Relaxed structures: Im-3m Mo(100) on Imma SiB3(100)

8 cells of Mo(100) on 1 of SiB3(100), with [001] along [001]; the film is strained by −0.4% and −1.6% in the plane and +0.7% along its normal. The learned potential PET-MAD placed the film on the substrate, for up to three pairs of terminations. DFT then relaxed up to 6 Å on each side of the interface, with the rest of the substrate held and the rest of the film rigid, and the same atoms of each slab alone.

The interface (B144Mo64Si48), relaxed in r2SCAN+rVV10:
256
Lattice="6.1996 0 0 0 12.5422 0 0 0 50.4" pbc="T T F"
Si 0.878 3.12 7.029
Si 5.349 9.391 7.014
B 5.392 0.054 7.498
B 5.416 6.2 7.495
B 0.81 6.325 7.503
B 0.786 12.472 7.499
B 0.09 1.461 7.887
B 0.117 4.791 7.898
B 6.113 7.732 7.888
B 6.087 11.064 7.895
B 1.468 0.83 8.793
B 4.787 1.018 8.772
Si 3.071 1.993 8.795
Si 3.091 4.279 8.818
B 4.809 5.244 8.774
B 1.488 5.439 8.804
B 4.734 7.1 8.791
B 1.415 7.292 8.774
Si 3.13 8.266 8.789
Si 3.109 10.549 8.816
B 1.392 11.515 8.775
B 4.713 11.708 8.799
B 0.035 1.424 9.721
B 0.052 4.848 9.729
B 6.164 7.695 9.722
B 6.149 11.119 9.727
B 5.236 0.046 10.237
B 5.247 6.225 10.235
B 0.963 6.318 10.238
B 0.952 12.495 10.236
Si 0.398 3.131 10.77
Si 5.808 9.403 10.771
Si 2.701 3.131 11.065
Si 3.504 9.402 11.063
B 4.063 0.028 11.499
B 4.067 6.243 11.498
B 2.137 6.299 11.5
B 2.132 12.514 11.498
B 3.08 1.409 12.044
B 3.081 4.861 12.044
B 3.12 7.68 12.044
B 3.12 11.132 12.044
B 1.681 0.869 12.961
B 4.488 0.934 12.961
Si 6.184 1.94 12.961
Si 6.184 4.332 12.961
B 4.488 5.337 12.961
B 1.681 5.402 12.961
B 4.519 7.14 12.961
B 1.712 7.205 12.961
Si 0.016 8.211 12.961
Si 0.016 10.603 12.961
B 1.712 11.608 12.961
B 4.519 11.673 12.961
B 3.084 1.414 13.887
B 3.084 4.857 13.887
B 3.116 7.685 13.887
B 3.116 11.128 13.887
B 4.062 0.02 14.424
B 2.137 6.291 14.424
B 4.062 6.251 14.424
B 2.137 12.522 14.424
Si 2.706 3.136 14.897
Si 3.494 9.407 14.897
Si 0.394 3.136 15.201
Si 5.806 9.407 15.201
B 5.237 0.02 15.674
B 0.963 6.291 15.674
B 5.237 6.251 15.674
B 0.963 12.522 15.674
B 0.016 1.414 16.211
B 0.016 4.857 16.211
B 6.184 7.685 16.211
B 6.184 11.128 16.211
B 1.419 0.869 17.137
B 4.812 0.934 17.137
Si 3.116 1.94 17.137
Si 3.116 4.332 17.137
B 4.812 5.337 17.137
B 1.419 5.402 17.137
B 4.781 7.14 17.137
B 1.388 7.205 17.137
Si 3.084 8.211 17.137
Si 3.084 10.603 17.137
B 1.388 11.608 17.137
B 4.781 11.673 17.137
B 0.016 1.414 18.063
B 0.016 4.857 18.063
B 6.184 7.685 18.063
B 6.184 11.128 18.063
B 5.237 0.02 18.6
B 0.963 6.291 18.6
B 5.237 6.251 18.6
B 0.963 12.522 18.6
Si 0.394 3.136 19.073
Si 5.806 9.407 19.073
Si 2.706 3.136 19.377
Si 3.494 9.407 19.377
B 4.062 0.02 19.85
B 2.137 6.291 19.85
B 4.062 6.251 19.85
B 2.137 12.522 19.85
B 3.084 1.414 20.387
B 3.084 4.857 20.387
B 3.116 7.685 20.387
B 3.116 11.128 20.387
B 1.681 0.869 21.313
B 4.488 0.934 21.313
Si 6.184 1.94 21.313
Si 6.184 4.332 21.313
B 4.488 5.337 21.313
B 1.681 5.402 21.313
B 4.519 7.14 21.313
B 1.712 7.205 21.313
Si 0.016 8.211 21.313
Si 0.016 10.603 21.313
B 1.712 11.608 21.313
B 4.519 11.673 21.313
B 3.084 1.414 22.239
B 3.084 4.857 22.239
B 3.116 7.685 22.239
B 3.116 11.128 22.239
B 4.062 0.02 22.776
B 2.137 6.291 22.776
B 4.062 6.251 22.776
B 2.137 12.522 22.776
Si 2.706 3.136 23.249
Si 3.494 9.407 23.249
Si 0.394 3.136 23.553
Si 5.806 9.407 23.553
B 5.237 0.02 24.026
B 0.963 6.291 24.026
B 5.237 6.251 24.026
B 0.963 12.522 24.026
B 0.016 1.414 24.563
B 0.016 4.857 24.563
B 6.184 7.685 24.563
B 6.184 11.128 24.563
B 1.419 0.869 25.489
B 4.812 0.934 25.489
Si 3.116 1.94 25.489
Si 3.116 4.332 25.489
B 4.812 5.337 25.489
B 1.419 5.402 25.489
B 4.781 7.14 25.489
B 1.388 7.205 25.489
Si 3.084 8.211 25.489
Si 3.084 10.603 25.489
B 1.388 11.608 25.489
B 4.781 11.673 25.489
B 0.027 1.432 26.384
B 0.01 4.851 26.43
B 6.173 7.703 26.384
B 6.189 11.122 26.43
B 5.247 0.028 26.957
B 0.953 6.299 26.957
B 5.24 6.26 26.958
B 0.959 12.531 26.958
Si 0.347 3.118 27.402
Si 5.853 9.389 27.401
Si 2.668 3.219 27.749
Si 3.531 9.491 27.749
B 2.124 0.039 28.233
B 4.077 0.073 28.23
B 2.122 6.345 28.23
B 4.075 6.31 28.233
B 3.09 1.5 28.716
B 3.11 7.771 28.716
B 3.082 4.924 28.828
B 3.118 11.195 28.828
B 4.552 1.063 29.647
Si 6.192 2.191 29.608
B 1.647 7.334 29.648
Si 0.007 8.462 29.608
B 1.627 1.019 29.658
B 4.572 7.29 29.657
B 1.612 5.515 29.752
B 4.564 5.473 29.755
B 1.636 11.744 29.756
B 4.588 11.786 29.752
Si 6.195 4.414 30.315
Si 0.004 10.685 30.315
B 3.088 1.582 30.52
B 3.111 7.853 30.52
B 3.083 5.06 30.616
B 3.117 11.331 30.616
B 2.211 0.199 31.071
B 3.995 0.218 31.07
B 2.205 6.489 31.07
B 3.988 6.47 31.071
Si 3.085 3.303 31.556
Si 3.114 9.574 31.556
Mo 1.456 1.723 32.531
Mo 4.73 1.734 32.539
Mo 1.482 4.923 32.509
Mo 4.703 4.914 32.514
Mo 1.469 8.005 32.539
Mo 4.743 7.994 32.531
Mo 1.496 11.186 32.513
Mo 4.717 11.194 32.509
Mo 0 0.191 34.105
Mo 3.099 0.204 34.104
Mo 3.095 3.315 34.089
Mo 6.197 3.315 34.106
Mo 0 6.462 34.105
Mo 3.1 6.475 34.104
Mo 0.003 9.586 34.106
Mo 3.104 9.586 34.089
Mo 1.545 1.747 35.692
Mo 4.652 1.747 35.693
Mo 1.541 4.891 35.684
Mo 4.656 4.89 35.685
Mo 1.547 8.018 35.694
Mo 4.654 8.018 35.692
Mo 1.543 11.161 35.685
Mo 4.659 11.162 35.684
Mo 0 0.187 37.238
Mo 3.1 0.185 37.227
Mo 3.099 3.321 37.219
Mo 6.199 3.322 37.23
Mo 0 6.458 37.238
Mo 3.1 6.457 37.227
Mo 0 9.593 37.23
Mo 3.1 9.592 37.219
Mo 1.549 1.75 38.853
Mo 4.649 1.75 38.853
Mo 1.549 4.886 38.853
Mo 4.649 4.886 38.853
Mo 1.549 8.021 38.853
Mo 4.649 8.021 38.853
Mo 1.549 11.157 38.853
Mo 4.649 11.157 38.853
Mo 0.001 0.184 40.4
Mo 3.101 0.184 40.4
Mo 0.001 3.319 40.4
Mo 3.101 3.319 40.4
Mo 0.001 6.455 40.4
Mo 3.101 6.455 40.4
Mo 0.001 9.59 40.4
Mo 3.101 9.59 40.4
Mo 1.552 1.75 42.068
Mo 4.652 1.75 42.068
Mo 1.552 4.886 42.068
Mo 4.652 4.886 42.068
Mo 1.552 8.021 42.068
Mo 4.652 8.021 42.068
Mo 1.552 11.157 42.068
Mo 4.652 11.157 42.068
Mo 0.009 0.186 43.447
Mo 3.109 0.186 43.447
Mo 0.009 3.322 43.447
Mo 3.109 3.322 43.447
Mo 0.009 6.457 43.447
Mo 3.109 6.457 43.447
Mo 0.009 9.593 43.447
Mo 3.109 9.593 43.447

The strained slab of Im-3m Mo(100) alone (Mo64), relaxed in r2SCAN+rVV10:
64
Lattice="6.1996 0 0 0 12.5422 0 0 0 24" pbc="T T F"
Mo 1.407 1.569 6.576
Mo 4.786 1.933 6.575
Mo 4.506 4.706 6.576
Mo 1.688 5.07 6.575
Mo 1.405 7.84 6.575
Mo 4.789 8.203 6.575
Mo 4.507 10.974 6.575
Mo 1.688 11.338 6.576
Mo 3.105 0.19 8.036
Mo 6.188 0.176 8.036
Mo 0.005 3.325 8.036
Mo 3.088 3.312 8.036
Mo 6.189 6.448 8.037
Mo 3.105 6.461 8.037
Mo 0.005 9.596 8.037
Mo 3.088 9.583 8.037
Mo 1.547 1.749 9.66
Mo 4.646 1.752 9.659
Mo 1.547 4.887 9.66
Mo 4.647 4.885 9.66
Mo 1.547 8.021 9.66
Mo 4.646 8.022 9.66
Mo 1.547 11.159 9.66
Mo 4.647 11.156 9.66
Mo 3.096 0.182 11.202
Mo 6.196 0.183 11.203
Mo 3.097 3.318 11.203
Mo 6.196 3.318 11.202
Mo 3.096 6.453 11.203
Mo 6.197 6.454 11.204
Mo 3.097 9.59 11.204
Mo 6.196 9.589 11.203
Mo 1.546 1.751 12.82
Mo 4.646 1.751 12.82
Mo 1.546 4.886 12.82
Mo 4.646 4.886 12.82
Mo 1.546 8.022 12.82
Mo 4.646 8.022 12.82
Mo 1.546 11.158 12.82
Mo 4.646 11.158 12.82
Mo 3.098 0.184 14.366
Mo 6.198 0.184 14.366
Mo 3.098 3.32 14.366
Mo 6.198 3.32 14.366
Mo 3.098 6.455 14.366
Mo 6.198 6.455 14.366
Mo 3.098 9.591 14.366
Mo 6.198 9.591 14.366
Mo 1.549 1.751 16.035
Mo 4.649 1.751 16.035
Mo 1.549 4.886 16.035
Mo 4.649 4.886 16.035
Mo 1.549 8.022 16.035
Mo 4.649 8.022 16.035
Mo 1.549 11.157 16.035
Mo 4.649 11.157 16.035
Mo 0.006 0.187 17.413
Mo 3.106 0.187 17.413
Mo 0.006 3.322 17.413
Mo 3.106 3.322 17.413
Mo 0.006 6.458 17.413
Mo 3.106 6.458 17.413
Mo 0.006 9.593 17.413
Mo 3.106 9.593 17.413

The interface (B144Mo64Si48), relaxed in r2SCAN+rVV10:
256
Lattice="6.1996 0 0 0 12.5422 0 0 0 50.4" pbc="T T F"
Si 3.209 9.412 6.761
Si 5.437 9.403 7.297
B 0.766 0.062 7.676
B 5.363 0.109 7.729
B 0.764 6.2 7.674
B 5.361 6.152 7.73
B 6.125 7.674 8.044
B 6.126 11.131 8.046
B 0.007 1.439 8.193
B 0.007 4.824 8.191
Si 3.087 8.169 8.783
Si 3.088 10.624 8.821
B 1.397 7.182 8.945
B 1.399 11.622 8.948
B 1.453 0.928 8.985
B 4.759 1.021 9.04
Si 3.089 2.025 9.018
Si 3.087 4.229 9.023
B 4.755 5.235 9.038
B 1.454 5.333 8.985
B 4.716 7.076 9.012
B 4.718 11.726 9.013
B 6.17 7.659 9.883
B 6.172 11.147 9.886
B 0.025 1.46 9.959
B 0.023 4.801 9.957
B 0.966 6.275 10.432
B 0.968 12.529 10.434
B 5.245 0.045 10.462
B 5.244 6.218 10.459
Si 5.812 9.402 10.908
Si 0.419 3.131 11.005
Si 3.485 9.407 11.165
Si 2.733 3.134 11.279
B 4.063 0.021 11.706
B 4.062 6.246 11.705
B 2.141 6.293 11.695
B 2.143 12.517 11.696
B 3.12 7.692 12.227
B 3.121 11.119 12.232
B 3.083 1.411 12.254
B 3.082 4.859 12.256
B 1.681 0.869 13.159
B 4.488 0.934 13.159
Si 6.184 1.94 13.159
Si 6.184 4.332 13.159
B 4.488 5.337 13.159
B 1.681 5.402 13.159
B 4.519 7.14 13.159
B 1.712 7.205 13.159
Si 0.016 8.211 13.159
Si 0.016 10.603 13.159
B 1.712 11.608 13.159
B 4.519 11.673 13.159
B 3.084 1.414 14.085
B 3.084 4.857 14.085
B 3.116 7.685 14.085
B 3.116 11.128 14.085
B 4.062 0.02 14.622
B 2.137 6.291 14.622
B 4.062 6.251 14.622
B 2.137 12.522 14.622
Si 2.706 3.136 15.095
Si 3.494 9.407 15.095
Si 0.394 3.136 15.399
Si 5.806 9.407 15.399
B 5.237 0.02 15.872
B 0.963 6.291 15.872
B 5.237 6.251 15.872
B 0.963 12.522 15.872
B 0.016 1.414 16.409
B 0.016 4.857 16.409
B 6.184 7.685 16.409
B 6.184 11.128 16.409
B 1.419 0.869 17.335
B 4.812 0.934 17.335
Si 3.116 1.94 17.335
Si 3.116 4.332 17.335
B 4.812 5.337 17.335
B 1.419 5.402 17.335
B 4.781 7.14 17.335
B 1.388 7.205 17.335
Si 3.084 8.211 17.335
Si 3.084 10.603 17.335
B 1.388 11.608 17.335
B 4.781 11.673 17.335
B 0.016 1.414 18.262
B 0.016 4.857 18.262
B 6.184 7.685 18.262
B 6.184 11.128 18.262
B 5.237 0.02 18.798
B 0.963 6.291 18.798
B 5.237 6.251 18.798
B 0.963 12.522 18.798
Si 0.394 3.136 19.271
Si 5.806 9.407 19.271
Si 2.706 3.136 19.575
Si 3.494 9.407 19.575
B 4.062 0.02 20.049
B 2.137 6.291 20.049
B 4.062 6.251 20.049
B 2.137 12.522 20.049
B 3.084 1.414 20.585
B 3.084 4.857 20.585
B 3.116 7.685 20.585
B 3.116 11.128 20.585
B 1.681 0.869 21.512
B 4.488 0.934 21.512
Si 6.184 1.94 21.512
Si 6.184 4.332 21.512
B 4.488 5.337 21.512
B 1.681 5.402 21.512
B 4.519 7.14 21.512
B 1.712 7.205 21.512
Si 0.016 8.211 21.512
Si 0.016 10.603 21.512
B 1.712 11.608 21.512
B 4.519 11.673 21.512
B 3.084 1.414 22.438
B 3.084 4.857 22.438
B 3.116 7.685 22.438
B 3.116 11.128 22.438
B 4.062 0.02 22.974
B 2.137 6.291 22.974
B 4.062 6.251 22.974
B 2.137 12.522 22.974
Si 2.706 3.136 23.447
Si 3.494 9.407 23.447
Si 0.394 3.136 23.752
Si 5.806 9.407 23.752
B 5.237 0.02 24.225
B 0.963 6.291 24.225
B 5.237 6.251 24.225
B 0.963 12.522 24.225
B 0.016 1.414 24.761
B 0.016 4.857 24.761
B 6.184 7.685 24.761
B 6.184 11.128 24.761
B 1.419 0.869 25.688
B 4.812 0.934 25.688
Si 3.116 1.94 25.688
Si 3.116 4.332 25.688
B 4.812 5.337 25.688
B 1.419 5.402 25.688
B 4.781 7.14 25.688
B 1.388 7.205 25.688
Si 3.084 8.211 25.688
Si 3.084 10.603 25.688
B 1.388 11.608 25.688
B 4.781 11.673 25.688
B 0.019 1.404 26.612
B 0.016 4.875 26.614
B 6.173 7.713 26.579
B 6.189 11.104 26.626
B 0.957 6.323 27.144
B 5.238 6.282 27.148
B 0.965 12.501 27.162
B 5.238 12.539 27.166
Si 0.392 3.146 27.569
Si 5.862 9.379 27.631
Si 2.708 3.174 27.926
Si 3.539 9.465 27.962
B 2.15 6.391 28.386
B 4.043 6.357 28.392
B 2.137 12.477 28.436
B 4.059 12.515 28.442
B 3.082 1.428 28.92
B 3.081 4.932 28.938
B 3.107 7.78 28.955
B 3.112 11.114 29.072
Si 6.182 1.995 29.738
B 1.637 0.913 29.829
B 4.518 0.963 29.844
Si 6.185 4.429 29.764
B 1.643 5.502 29.826
B 4.518 5.455 29.835
B 1.665 7.32 29.862
B 4.543 7.275 29.875
Si 0.001 8.413 29.859
B 1.652 11.633 29.991
B 4.552 11.681 30.002
Si 6.195 10.624 30.589
B 3.069 1.52 30.726
B 3.074 4.956 30.747
B 3.105 7.777 30.82
B 3.104 11.237 30.916
B 2.186 6.378 31.235
B 3.989 6.36 31.243
B 2.194 0.133 31.267
B 3.97 0.153 31.282
Si 0.013 3.228 31.787
Si 3.089 3.238 31.754
Mo 1.568 7.976 32.72
Mo 4.645 7.972 32.709
Mo 1.569 11.093 32.727
Mo 4.639 11.101 32.72
Mo 1.567 1.606 32.832
Mo 4.645 1.616 32.828
Mo 1.562 4.898 32.796
Mo 4.645 4.889 32.791
Mo 3.108 9.511 34.244
Mo 0.003 0.1 34.33
Mo 0.003 6.414 34.304
Mo 3.104 6.43 34.348
Mo 0.005 9.511 34.253
Mo 3.104 0.096 34.385
Mo 0.006 3.257 34.42
Mo 3.107 3.263 34.376
Mo 1.552 1.67 35.948
Mo 4.657 1.671 35.948
Mo 1.551 4.846 35.935
Mo 4.657 4.845 35.934
Mo 1.553 7.973 35.897
Mo 4.657 7.972 35.896
Mo 1.552 11.076 35.907
Mo 4.657 11.076 35.905
Mo 0.004 9.524 37.445
Mo 3.104 9.522 37.441
Mo 0.005 0.114 37.468
Mo 3.104 0.113 37.472
Mo 0.005 3.256 37.474
Mo 3.104 3.256 37.462
Mo 0.005 6.396 37.46
Mo 3.104 6.398 37.461
Mo 1.554 1.687 39.089
Mo 4.654 1.687 39.089
Mo 1.554 4.823 39.089
Mo 4.654 4.823 39.089
Mo 1.554 7.958 39.089
Mo 4.654 7.958 39.089
Mo 1.554 11.094 39.089
Mo 4.654 11.094 39.089
Mo 0.006 0.12 40.635
Mo 3.106 0.12 40.635
Mo 0.006 3.256 40.635
Mo 3.106 3.256 40.635
Mo 0.006 6.392 40.635
Mo 3.106 6.392 40.635
Mo 0.006 9.527 40.635
Mo 3.106 9.527 40.635
Mo 1.557 1.687 42.304
Mo 4.657 1.687 42.304
Mo 1.557 4.822 42.304
Mo 4.657 4.822 42.304
Mo 1.557 7.958 42.304
Mo 4.657 7.958 42.304
Mo 1.557 11.094 42.304
Mo 4.657 11.094 42.304
Mo 0.014 0.123 43.683
Mo 3.114 0.123 43.683
Mo 0.014 3.259 43.683
Mo 3.114 3.259 43.683
Mo 0.014 6.394 43.683
Mo 3.114 6.394 43.683
Mo 0.014 9.53 43.683
Mo 3.114 9.53 43.683
